Relaxed structures: Fm-3m CaS(100) on F-43m BAs(110)

6 cells of CaS(100) on 6 of BAs(110), with [011] along [1-1-1]; the film is strained by +3.0% and −2.9% in the plane and +0.2% along its normal. The learned potential PET-MAD placed the film on the substrate, for up to three pairs of terminations. DFT then relaxed up to 6 Å on each side of the interface, with the rest of the substrate held and the rest of the film rigid, and the same atoms of each slab alone.

The interface (84 As, 84 B, 42 Ca and 42 S atoms), relaxed in r2SCAN+rVV10:
252
Lattice="6.7606 4.7805 0 -6.7606 9.5609 0 0 0 56" pbc="T T F"
As -0.004 1.116 6.872
As -3.384 5.897 6.872
As -0.004 5.897 6.872
As 3.377 5.897 6.872
As -3.384 10.677 6.872
As -0.004 10.677 6.872
B 1.687 2.119 7.399
B -1.693 6.899 7.399
B 1.687 6.899 7.399
B 5.068 6.899 7.399
B -1.693 11.68 7.399
B 1.687 11.68 7.399
As -1.69 3.611 8.713
As 1.69 3.611 8.713
As 5.07 3.611 8.713
B -0.001 4.776 8.698
B 3.379 4.776 8.698
As -5.071 8.392 8.713
As -1.69 8.392 8.713
As 1.69 8.392 8.713
B -3.381 9.556 8.698
B -0.001 9.556 8.698
B 3.379 9.556 8.698
B -0.001 14.337 8.698
As 0.003 1.188 10.399
B 1.693 2.383 10.416
As -3.378 5.969 10.399
As 0.003 5.969 10.399
As 3.383 5.969 10.399
B -1.688 7.164 10.416
B 1.693 7.164 10.416
B 5.073 7.164 10.416
As -3.378 10.749 10.399
As 0.003 10.749 10.399
B -1.688 11.944 10.416
B 1.693 11.944 10.416
B 0 0 12.091
As -1.69 3.585 12.091
As 1.69 3.585 12.091
As 5.07 3.585 12.091
B -3.38 4.78 12.091
B 0 4.781 12.091
B 3.38 4.78 12.091
As -5.07 8.366 12.091
As -1.69 8.366 12.091
As 1.69 8.366 12.091
B -3.38 9.561 12.091
B 0 9.561 12.091
As 0 1.195 13.782
B -1.69 2.39 13.782
B 1.69 2.39 13.782
As -3.38 5.976 13.782
As 0 5.976 13.782
As 3.38 5.976 13.782
B -5.07 7.171 13.782
B -1.69 7.171 13.782
B 1.69 7.171 13.782
As -3.38 10.756 13.782
As 0 10.756 13.782
B -1.69 11.951 13.782
B 0 0 15.472
As -1.69 3.585 15.472
As 1.69 3.585 15.472
As 5.07 3.585 15.472
B -3.38 4.78 15.472
B 0 4.781 15.472
B 3.38 4.78 15.472
As -5.07 8.366 15.472
As -1.69 8.366 15.472
As 1.69 8.366 15.472
B -3.38 9.561 15.472
B 0 9.561 15.472
As 0 1.195 17.162
B -1.69 2.39 17.162
B 1.69 2.39 17.162
As -3.38 5.976 17.162
As 0 5.976 17.162
As 3.38 5.976 17.162
B -5.07 7.171 17.162
B -1.69 7.171 17.162
B 1.69 7.171 17.162
As -3.38 10.756 17.162
As 0 10.756 17.162
B -1.69 11.951 17.162
B 0 0 18.852
As -1.69 3.585 18.852
As 1.69 3.585 18.852
As 5.07 3.585 18.852
B -3.38 4.78 18.852
B 0 4.781 18.852
B 3.38 4.78 18.852
As -5.07 8.366 18.852
As -1.69 8.366 18.852
As 1.69 8.366 18.852
B -3.38 9.561 18.852
B 0 9.561 18.852
As 0 1.195 20.542
B -1.69 2.39 20.542
B 1.69 2.39 20.542
As -3.38 5.976 20.542
As 0 5.976 20.542
As 3.38 5.976 20.542
B -5.07 7.171 20.542
B -1.69 7.171 20.542
B 1.69 7.171 20.542
As -3.38 10.756 20.542
As 0 10.756 20.542
B -1.69 11.951 20.542
B 0 0 22.232
As -1.69 3.585 22.232
As 1.69 3.585 22.232
As 5.07 3.585 22.232
B -3.38 4.78 22.232
B 0 4.781 22.232
B 3.38 4.78 22.232
As -5.07 8.366 22.232
As -1.69 8.366 22.232
As 1.69 8.366 22.232
B -3.38 9.561 22.232
B 0 9.561 22.232
As 0 1.195 23.922
B -1.69 2.39 23.922
B 1.69 2.39 23.922
As -3.38 5.976 23.922
As 0 5.976 23.922
As 3.38 5.976 23.922
B -5.07 7.171 23.922
B -1.69 7.171 23.922
B 1.69 7.171 23.922
As -3.38 10.756 23.922
As 0 10.756 23.922
B -1.69 11.951 23.922
As -1.7 3.586 25.616
As 1.688 3.596 25.593
B -0.009 4.771 25.595
B 3.384 4.772 25.596
As -1.692 8.344 25.625
As -5.063 8.353 25.61
As 1.693 8.365 25.614
B -3.373 9.542 25.591
B -0.003 9.54 25.596
As -1.683 13.141 25.618
B 0.007 14.323 25.587
B -3.384 4.786 25.651
B 1.691 2.396 27.245
As 0.005 1.236 27.261
B -1.682 2.397 27.301
As 0.003 5.988 27.303
As 3.372 6.007 27.297
B -1.708 7.133 27.312
B -5.049 7.152 27.283
B 1.674 7.173 27.288
As -3.383 10.8 27.267
As 0.018 10.759 27.31
B -1.676 11.934 27.305
As -3.389 5.947 27.411
B 0 4.472 28.605
B 3.364 4.5 28.611
B -3.394 9.308 28.558
B 0.011 9.255 28.644
B 0.02 14.105 28.586
As 1.691 3.439 29.095
As -1.692 3.514 29.093
As 1.695 8.231 29.111
As -5.066 8.303 29.077
As -1.72 8.311 29.095
B 3.354 9.506 29.127
As -1.67 13.109 29.101
S -3.51 5.339 31.032
Ca 2.57 7.157 32.017
Ca -3.003 8.05 31.979
Ca 1.456 1.647 32.13
Ca -0.718 4.793 32.076
Ca 0.27 10.412 32.063
S -2.5 10.773 32.103
S -1.355 2 32.22
Ca 4.868 4.002 32.217
S 2.057 4.454 32.203
S -0.201 7.598 32.218
S -5.865 8.389 32.259
S -0.831 4.81 34.921
S 2.611 7.255 34.924
Ca -0.217 7.595 34.941
S -3.043 7.941 34.909
S 0.387 10.378 34.907
Ca -2.482 10.76 34.927
S 1.484 1.638 34.976
Ca -1.345 2.007 34.959
S 4.838 3.986 35.009
Ca 2.035 4.426 34.965
Ca -5.847 8.403 34.974
Ca -3.599 5.206 35.083
Ca 1.471 1.619 37.797
S -1.346 2.017 37.797
Ca 4.851 4.009 37.797
S 2.034 4.408 37.797
Ca -0.783 4.806 37.797
S -3.6 5.204 37.797
Ca 2.598 7.196 37.797
S -0.219 7.595 37.797
Ca -3.036 7.993 37.797
S -5.853 8.391 37.797
Ca 0.344 10.383 37.797
S -2.473 10.781 37.797
S 1.471 1.619 40.644
Ca -1.346 2.017 40.644
S 4.851 4.009 40.644
Ca 2.034 4.408 40.644
S -0.783 4.806 40.644
Ca -3.6 5.204 40.644
S 2.598 7.196 40.644
Ca -0.219 7.595 40.644
S -3.036 7.993 40.644
Ca -5.853 8.391 40.644
S 0.344 10.383 40.644
Ca -2.473 10.781 40.644
Ca 1.471 1.619 43.49
S -1.346 2.017 43.49
Ca 4.851 4.009 43.49
S 2.034 4.408 43.49
Ca -0.783 4.806 43.49
S -3.6 5.204 43.49
Ca 2.598 7.196 43.49
S -0.219 7.595 43.49
Ca -3.036 7.993 43.49
S -5.853 8.391 43.49
Ca 0.344 10.383 43.49
S -2.473 10.781 43.49
S 1.472 1.618 46.31
Ca -1.343 2.016 46.345
S 4.852 4.008 46.31
Ca 2.038 4.407 46.345
S -0.782 4.805 46.31
Ca -3.596 5.203 46.345
S 2.599 7.195 46.31
Ca -0.216 7.594 46.345
S -3.035 7.992 46.31
Ca -5.85 8.39 46.345
S 0.345 10.382 46.31
Ca -2.469 10.781 46.345
Ca 1.476 1.616 49.099
Ca 4.856 4.006 49.099
Ca -0.778 4.803 49.099
Ca 2.603 7.193 49.099
Ca -3.031 7.99 49.099
Ca 0.349 10.38 49.099
S -1.341 2.015 49.183
S 2.039 4.405 49.183
S -3.595 5.202 49.183
S -0.215 7.592 49.183
S -5.848 8.389 49.183
S -2.468 10.779 49.183

The strained slab of Fm-3m CaS(100) alone (42 Ca and 42 S atoms), relaxed in r2SCAN+rVV10:
84
Lattice="6.7606 4.7805 0 -6.7606 9.5609 0 0 0 30.24" pbc="T T F"
S -1.348 2.011 6.579
S 2.032 4.401 6.579
S -3.602 5.198 6.579
S -0.221 7.588 6.579
S -5.855 8.385 6.579
S -2.475 10.775 6.579
Ca 1.469 1.612 6.674
Ca 4.849 4.002 6.674
Ca -0.785 4.799 6.674
Ca 2.596 7.189 6.674
Ca -3.038 7.986 6.674
Ca 0.342 10.376 6.674
S 1.468 1.613 9.448
Ca -1.349 2.012 9.426
S 4.848 4.004 9.448
Ca 2.031 4.402 9.426
S -0.786 4.8 9.448
Ca -3.603 5.198 9.426
S 2.595 7.191 9.448
Ca -0.222 7.589 9.426
S -3.039 7.987 9.448
Ca -5.856 8.386 9.426
S 0.341 10.377 9.448
Ca -2.476 10.776 9.426
Ca 1.467 1.614 12.274
S -1.35 2.013 12.274
Ca 4.847 4.005 12.274
S 2.03 4.403 12.274
Ca -0.787 4.801 12.274
S -3.604 5.2 12.274
Ca 2.593 7.192 12.274
S -0.224 7.59 12.274
Ca -3.04 7.988 12.274
S -5.857 8.387 12.274
Ca 0.34 10.379 12.274
S -2.477 10.777 12.274
S 1.467 1.614 15.121
Ca -1.35 2.013 15.121
S 4.847 4.005 15.121
Ca 2.03 4.403 15.121
S -0.787 4.801 15.121
Ca -3.604 5.2 15.121
S 2.593 7.192 15.121
Ca -0.224 7.59 15.121
S -3.04 7.988 15.121
Ca -5.857 8.387 15.121
S 0.34 10.379 15.121
Ca -2.477 10.777 15.121
Ca 1.467 1.614 17.968
S -1.35 2.013 17.968
Ca 4.847 4.005 17.968
S 2.03 4.403 17.968
Ca -0.787 4.801 17.968
S -3.604 5.2 17.968
Ca 2.593 7.192 17.968
S -0.224 7.59 17.968
Ca -3.04 7.988 17.968
S -5.857 8.387 17.968
Ca 0.34 10.379 17.968
S -2.477 10.777 17.968
S 1.468 1.613 20.787
Ca -1.347 2.012 20.823
S 4.848 4.003 20.787
Ca 2.033 4.402 20.823
S -0.786 4.8 20.787
Ca -3.6 5.199 20.823
S 2.594 7.19 20.787
Ca -0.22 7.589 20.823
S -3.039 7.987 20.787
Ca -5.854 8.386 20.823
S 0.341 10.377 20.787
Ca -2.474 10.776 20.823
Ca 1.472 1.611 23.576
Ca 4.852 4.001 23.576
Ca -0.782 4.798 23.576
Ca 2.598 7.188 23.576
Ca -3.035 7.985 23.576
Ca 0.345 10.375 23.576
S -1.346 2.011 23.66
S 2.035 4.401 23.66
S -3.599 5.198 23.66
S -0.219 7.588 23.66
S -5.853 8.385 23.66
S -2.472 10.775 23.66
